Relaxed structures: P4/mmm K2PdCl4(201) on R3m CsGeI3(11-20)

2 cells of K2PdCl4(201) on 3 of CsGeI3(11-20), with [10-2] along [0001]; the film is strained by +3.1% and −1.3% in the plane and −0.3% along its normal. The learned potential PET-MAD placed the film on the substrate, for up to three pairs of terminations. DFT then relaxed up to 6 Å on each side of the interface, with the rest of the substrate held and the rest of the film rigid, and the same atoms of each slab alone.

The interface (56 Cl, 18 Cs, 18 Ge, 54 I, 28 K and 14 Pd atoms), relaxed in r2SCAN+rVV10:
188
Lattice="6.1884 8.5009 0 -11.6775 8.5009 0 0 0 57.6" pbc="T T F"
I -2.783 2.799 6.69
I -8.505 11.3 6.69
I -2.55 11.3 6.69
Ge -8.494 9.095 8.281
Ge -2.538 9.095 8.281
Ge 3.417 9.095 8.281
I -5.778 8.534 8.366
I 0.177 8.534 8.366
I 6.132 8.534 8.366
Cs -5.792 4.217 8.845
Cs 0.163 4.217 8.845
Cs -5.559 12.718 8.845
I -2.81 6.309 10.595
I 3.145 6.309 10.595
I -2.577 14.809 10.595
I -8.642 10.466 10.661
I -2.686 10.466 10.661
I 3.269 10.466 10.661
I 0.064 4.215 12.702
Ge -2.679 4.501 12.702
Ge 3.276 4.501 12.702
Cs -5.724 8.499 12.702
Cs 0.231 8.499 12.702
Cs 6.187 8.499 12.702
I -5.659 12.716 12.702
I 0.297 12.716 12.702
Ge -2.446 13.002 12.702
I -2.829 6.321 14.768
I 3.126 6.321 14.768
I -8.668 10.571 14.806
I -2.713 10.571 14.806
I 3.243 10.571 14.806
I -2.596 14.822 14.768
Cs 0.115 4.248 16.872
I -5.775 8.465 16.872
I 0.18 8.465 16.872
I 6.135 8.465 16.872
Ge -8.518 8.751 16.872
Ge -2.562 8.751 16.872
Ge 3.393 8.751 16.872
Cs -5.607 12.749 16.872
Cs 0.348 12.749 16.872
I -8.668 10.571 18.938
I -2.713 10.571 18.938
I 3.243 10.571 18.938
I -2.829 6.321 18.975
I 3.126 6.321 18.975
I -2.596 14.822 18.975
I 0.064 4.215 21.041
Ge -2.679 4.501 21.041
Ge 3.276 4.501 21.041
Cs -5.724 8.499 21.041
Cs 0.231 8.499 21.041
Cs 6.187 8.499 21.041
I -5.659 12.716 21.041
I 0.297 12.716 21.041
Ge -2.446 13.002 21.041
I -2.829 6.321 23.107
I 3.126 6.321 23.107
I -8.668 10.571 23.145
I -2.713 10.571 23.145
I 3.243 10.571 23.145
I -2.596 14.822 23.107
Cs 0.115 4.248 25.211
I -5.775 8.465 25.211
I 0.18 8.465 25.211
I 6.135 8.465 25.211
Ge -8.518 8.751 25.211
Ge -2.562 8.751 25.211
Ge 3.393 8.751 25.211
Cs -5.607 12.749 25.211
Cs 0.348 12.749 25.211
I 2.889 6.388 27.233
I 3.269 10.576 27.234
I -8.439 10.738 27.167
I -2.799 10.564 27.345
I -2.361 14.683 27.321
I -2.961 6.283 27.675
Cs -11.087 8.824 28.881
Cs 0.009 8.288 29.191
I -5.734 13.446 29.262
Ge -2.633 4.259 29.506
I 0.197 12.376 29.523
I 0.109 4.229 29.562
Ge -2.407 13.248 29.605
Ge 3.361 5.635 29.867
Cs -4.899 8.82 30.367
I 3.812 8.169 30.938
I -8.329 6.98 31.288
I -3.078 5.641 31.819
Cl -1.973 9.541 32.367
Cl 0.674 7.619 32.542
K 0.906 10.666 32.563
Cl -5.265 11.461 32.575
Cl -8.03 13.359 32.604
K -5.247 14.498 32.606
Pd -1.29 7.756 33.747
Pd -7.19 11.623 33.87
K 2.425 6.575 34.959
Cl -3.261 7.84 34.988
K -3.374 10.878 34.987
Cl -0.592 5.969 35.055
Cl 2.51 10.025 35.134
Cl -9.107 11.819 35.144
Cl -0.188 11.982 35.132
Cl -3.408 14.155 35.112
Cl -6.087 16.13 35.105
K -3.429 4.704 35.21
K -9.311 8.76 35.191
Cl -6.416 9.869 35.154
Pd 0.531 10.135 36.355
Pd -5.36 14.309 36.363
Cl 1.22 8.297 37.584
Cl -1.431 10.229 37.585
Cl -4.645 12.499 37.614
Cl -7.313 14.431 37.599
K -1.743 7.081 37.711
K 4.269 9.133 37.699
K -1.573 13.385 37.712
Cl -10.525 10.017 37.837
K -7.56 11.238 37.756
Cl -1.99 3.864 37.863
Cl -4.674 5.795 37.857
Cl -7.841 8.075 37.858
Pd -3.971 3.943 39.062
Pd -9.81 8.194 39.062
Cl 2.949 10.617 40.291
Cl 0.235 12.562 40.276
Cl -2.889 14.867 40.291
Cl -5.604 16.813 40.276
K -0.174 3.026 40.376
K -6.013 7.277 40.376
K 0 9.399 40.378
K -5.839 13.649 40.378
Cl -0.234 6.234 40.475
Cl -2.946 8.182 40.465
Cl -6.073 10.485 40.475
Cl -8.784 12.432 40.465
Pd -2.215 6.355 41.692
Pd -8.054 10.606 41.692
Cl -1.483 4.528 42.92
Cl -4.198 6.473 42.906
Cl -7.322 8.778 42.92
Cl -10.037 10.723 42.906
K -4.433 3.31 43.008
K 1.582 5.438 43.006
K -10.272 7.56 43.008
K -4.257 9.688 43.006
Cl 1.522 8.646 43.105
Cl -1.19 10.594 43.095
Cl -4.317 12.896 43.105
Cl -7.029 14.844 43.095
Pd -0.46 8.767 44.322
Pd -6.298 13.017 44.322
Cl 0.248 6.916 45.531
Cl -2.443 8.866 45.525
Cl -5.59 11.167 45.531
Cl -8.282 13.116 45.525
K 3.345 7.858 45.639
K -2.494 12.108 45.639
K -2.693 5.704 45.655
K -8.532 9.954 45.655
Cl -2.933 2.561 45.782
Cl -5.605 4.509 45.785
Cl -8.772 6.811 45.782
Cl -11.444 8.759 45.785
Pd 1.275 11.151 46.999
Pd -4.564 15.401 46.999
K -0.868 8.207 48.118
K -6.707 12.457 48.118
Cl 1.987 9.293 48.196
Cl -0.714 11.254 48.194
Cl -3.852 13.543 48.196
Cl -6.553 15.505 48.194
K -1.152 1.691 48.349
K -6.991 5.941 48.349
Cl -1.102 5.066 48.445
Cl -3.791 7.033 48.447
Cl -6.941 9.317 48.445
Cl -9.63 11.284 48.447
Pd -3.105 5.151 49.657
Pd -8.944 9.402 49.657
K 0.521 4.002 50.831
K -5.318 8.252 50.831
Cl -2.404 3.345 50.898
Cl -5.04 5.265 50.899
Cl -8.242 7.596 50.898
Cl -10.878 9.516 50.899

The strained slab of P4/mmm K2PdCl4(201) alone (56 Cl, 28 K and 14 Pd atoms), relaxed in r2SCAN+rVV10:
98
Lattice="6.1884 8.5009 0 -11.6775 8.5009 0 0 0 32" pbc="T T F"
Cl 3.703 5.098 6.836
Cl 0.586 7.358 6.831
Cl -2.097 9.326 6.822
Cl -5.275 11.658 6.822
K 0.674 10.288 6.856
K -5.219 14.591 6.854
Pd -1.337 7.555 8.11
Pd -7.194 11.828 8.109
K -3.464 10.792 9.224
K 2.369 6.539 9.264
Cl -0.214 11.937 9.346
Cl -3.37 14.239 9.345
Cl -0.634 5.742 9.379
Cl -3.282 7.684 9.372
Cl -6.474 10.011 9.363
Cl 2.483 9.98 9.361
Cl -9.134 11.934 9.381
Cl -6.061 16.205 9.366
K -3.483 4.627 9.556
K -9.319 8.88 9.557
Pd 0.514 10.113 10.605
Pd -5.328 14.369 10.605
Cl -4.62 12.552 11.85
Cl 1.216 8.303 11.864
Cl -1.432 10.226 11.851
Cl -7.267 14.476 11.863
K -1.717 7.048 12.015
K 4.273 9.146 11.993
K -7.553 11.298 12.013
K -1.567 13.396 11.979
Cl -1.988 3.854 12.161
Cl -4.677 5.8 12.156
Cl -7.827 8.104 12.159
Cl -10.514 10.052 12.159
Pd -3.961 3.961 13.364
Pd -9.799 8.211 13.364
Cl 2.96 10.634 14.593
Cl 0.245 12.579 14.579
Cl -2.879 14.884 14.593
Cl -5.594 16.83 14.579
K -0.163 3.043 14.678
K -6.002 7.294 14.678
K 0.01 9.416 14.68
K -5.829 13.666 14.68
Cl -0.223 6.251 14.778
Cl -2.935 8.199 14.767
Cl -6.062 10.502 14.778
Cl -8.774 12.45 14.767
Pd -2.205 6.372 15.994
Pd -8.044 10.623 15.994
Cl -1.473 4.545 17.223
Cl -4.187 6.49 17.209
Cl -7.312 8.795 17.223
Cl -10.026 10.741 17.209
K -4.423 3.327 17.31
K 1.592 5.455 17.308
K -10.261 7.577 17.31
K -4.247 9.706 17.308
Cl 1.533 8.663 17.407
Cl -1.179 10.611 17.397
Cl -4.306 12.914 17.407
Cl -7.018 14.861 17.397
Pd -0.449 8.784 18.624
Pd -6.288 13.035 18.624
Cl 0.259 6.933 19.834
Cl -2.433 8.883 19.828
Cl -5.58 11.184 19.834
Cl -8.272 13.134 19.828
K 3.356 7.875 19.941
K -2.483 12.126 19.941
K -2.682 5.721 19.957
K -8.521 9.971 19.957
Cl -2.923 2.578 20.084
Cl -5.595 4.526 20.088
Cl -8.761 6.828 20.084
Cl -11.433 8.776 20.088
Pd 1.285 11.168 21.302
Pd -4.553 15.419 21.302
K -0.857 8.224 22.42
K -6.696 12.475 22.42
Cl 1.998 9.31 22.498
Cl -0.704 11.271 22.496
Cl -3.841 13.56 22.498
Cl -6.542 15.522 22.496
K -1.142 1.708 22.652
Cl -1.092 5.084 22.747
K -6.981 5.959 22.652
Cl -3.78 7.051 22.75
Cl -6.931 9.334 22.747
Cl -9.619 11.301 22.75
Pd -3.095 5.169 23.959
Pd -8.934 9.419 23.959
K 0.532 4.019 25.134
K -5.307 8.27 25.134
Cl -2.393 3.362 25.201
Cl -5.029 5.282 25.201
Cl -8.232 7.613 25.201
Cl -10.868 9.533 25.201
